Relaxed structures: Pm-3m TlCl(110) on Fd-3m Si(110)

3 cells of TlCl(110) on 3 of Si(110), with [1-11] along [1-1-2]; the film is strained by +1.2% and +1.2% in the plane and −0.9% along its normal. The learned potential PET-MAD placed the film on the substrate, for up to three pairs of terminations. DFT then relaxed up to 6 Å on each side of the interface, with the rest of the substrate held and the rest of the film rigid, and the same atoms of each slab alone.

The interface (21 Cl, 6 H, 72 Si and 21 Tl atoms), relaxed in r2SCAN+rVV10:
120
Lattice="3.8403 5.431 0 -7.6806 5.431 0 0 0 56" pbc="T T F"
H 0.008 2.223 7.129
H -5.749 4.58 7.129
H -1.909 4.58 7.129
H 1.932 4.58 7.129
H -3.832 7.654 7.129
H 0.008 7.654 7.129
Si 0.008 1.355 8.345
Si -5.753 5.451 8.344
Si -1.913 5.451 8.344
Si 1.927 5.451 8.344
Si -3.832 6.786 8.345
Si 0.008 6.786 8.345
Si -3.835 2.723 10.245
Si 0.006 2.723 10.245
Si -5.754 4.077 10.243
Si -1.914 4.077 10.243
Si 1.927 4.077 10.243
Si -3.835 8.154 10.245
Si 0.004 1.359 12.157
Si -5.758 5.435 12.159
Si -1.918 5.435 12.159
Si 1.922 5.435 12.159
Si -3.836 6.79 12.157
Si 0.004 6.79 12.157
Si -3.84 2.716 14.072
Si 0 2.716 14.072
Si -5.76 4.073 14.072
Si -1.92 4.073 14.072
Si 1.92 4.073 14.072
Si -3.84 8.146 14.072
Si 0 1.358 15.992
Si -5.76 5.431 15.992
Si -1.92 5.431 15.992
Si 1.92 5.431 15.992
Si -3.84 6.789 15.992
Si 0 6.789 15.992
Si -3.84 2.716 17.912
Si 0 2.716 17.912
Si -5.76 4.073 17.912
Si -1.92 4.073 17.912
Si 1.92 4.073 17.912
Si -3.84 8.146 17.912
Si 0 1.358 19.832
Si -5.76 5.431 19.832
Si -1.92 5.431 19.832
Si 1.92 5.431 19.832
Si -3.84 6.789 19.832
Si 0 6.789 19.832
Si -3.84 2.716 21.752
Si 0 2.716 21.752
Si -5.76 4.073 21.752
Si -1.92 4.073 21.752
Si 1.92 4.073 21.752
Si -3.84 8.146 21.752
Si 0 1.358 23.673
Si -5.76 5.431 23.673
Si -1.92 5.431 23.673
Si 1.92 5.431 23.673
Si -3.84 6.789 23.673
Si 0 6.789 23.673
Si 0.006 2.709 25.607
Si -5.749 4.07 25.597
Si -1.925 4.079 25.617
Si 1.915 4.083 25.594
Si 0.002 8.14 25.602
Si -3.846 8.165 25.572
Si 0.006 1.309 27.519
Si 1.9 5.417 27.522
Si -1.93 5.484 27.533
Si 0.014 6.811 27.536
Si -3.847 6.857 27.516
Si -5.735 5.386 27.563
Si 0.067 2.84 29.3
Si -1.996 3.953 29.325
Si -3.927 8.307 29.405
Si -1.8 9.341 29.471
Si 1.878 4.294 29.579
Si 0.063 7.894 29.629
Tl -4.786 6.175 30.774
Cl 0.027 1.745 31.164
Cl -1.94 4.981 31.259
Tl 1.065 6.013 31.782
Cl -4.666 8.128 32.944
Tl -1.742 8.114 32.972
Tl 1.99 4.837 35.087
Cl -1.278 5.934 35.153
Cl 0.071 2.295 35.409
Tl -2.792 3.167 35.395
Cl -2.438 9.527 35.427
Tl -4.473 6.711 35.549
Tl -0.485 4.053 38.011
Cl -3.685 4.958 38.011
Tl -6.885 5.863 38.011
Cl 1.435 6.768 38.011
Tl -1.765 7.674 38.011
Cl -4.965 8.579 38.011
Cl 0.155 2.243 40.671
Tl -3.045 3.148 40.671
Tl 2.076 4.958 40.671
Cl -1.125 5.863 40.671
Tl -4.325 6.768 40.671
Cl -2.405 9.484 40.671
Tl -0.485 4.053 43.332
Cl -3.685 4.958 43.332
Tl -6.885 5.863 43.332
Cl 1.435 6.768 43.332
Tl -1.765 7.674 43.332
Cl -4.965 8.579 43.332
Tl -3.044 3.152 46.049
Tl 2.077 4.962 46.049
Tl -4.324 6.772 46.049
Cl 0.152 2.25 46.103
Cl -1.128 5.87 46.103
Cl -2.408 9.491 46.103
Cl -3.705 4.962 48.633
Cl 1.416 6.773 48.633
Cl -4.985 8.583 48.633
Tl -0.487 4.058 48.686
Tl -6.888 5.868 48.686
Tl -1.767 7.679 48.686

The strained slab of Pm-3m TlCl(110) alone (21 Cl and 21 Tl atoms), relaxed in r2SCAN+rVV10:
42
Lattice="3.8403 5.431 0 -7.6806 5.431 0 0 0 30.24" pbc="T T F"
Tl -0.468 4.102 7.178
Cl -3.666 4.959 7.197
Tl -6.986 5.857 7.169
Cl 1.462 6.812 7.196
Tl -1.596 7.788 7.164
Cl -4.938 8.653 7.204
Cl 0.172 2.279 9.719
Cl -1.086 5.905 9.717
Tl -4.284 6.79 9.667
Cl -2.376 9.522 9.721
Tl -2.991 3.188 9.81
Tl 2.093 4.95 9.799
Tl -0.456 4.091 12.468
Cl -3.656 4.996 12.468
Tl -6.856 5.901 12.468
Cl 1.464 6.806 12.468
Tl -1.736 7.712 12.468
Cl -4.936 8.617 12.468
Cl 0.184 2.28 15.128
Tl -3.016 3.186 15.128
Tl 2.104 4.996 15.128
Cl -1.096 5.901 15.128
Tl -4.296 6.806 15.128
Cl -2.376 9.522 15.128
Tl -0.456 4.091 17.789
Cl -3.656 4.996 17.789
Tl -6.856 5.901 17.789
Cl 1.464 6.806 17.789
Tl -1.736 7.712 17.789
Cl -4.936 8.617 17.789
Tl -3.015 3.19 20.506
Tl 2.106 5 20.506
Tl -4.295 6.81 20.506
Cl 0.181 2.288 20.56
Cl -1.099 5.908 20.56
Cl -2.379 9.529 20.56
Tl -0.458 4.096 23.143
Cl -3.676 5 23.09
Tl -6.859 5.906 23.143
Cl 1.445 6.811 23.09
Tl -1.738 7.716 23.143
Cl -4.956 8.621 23.09
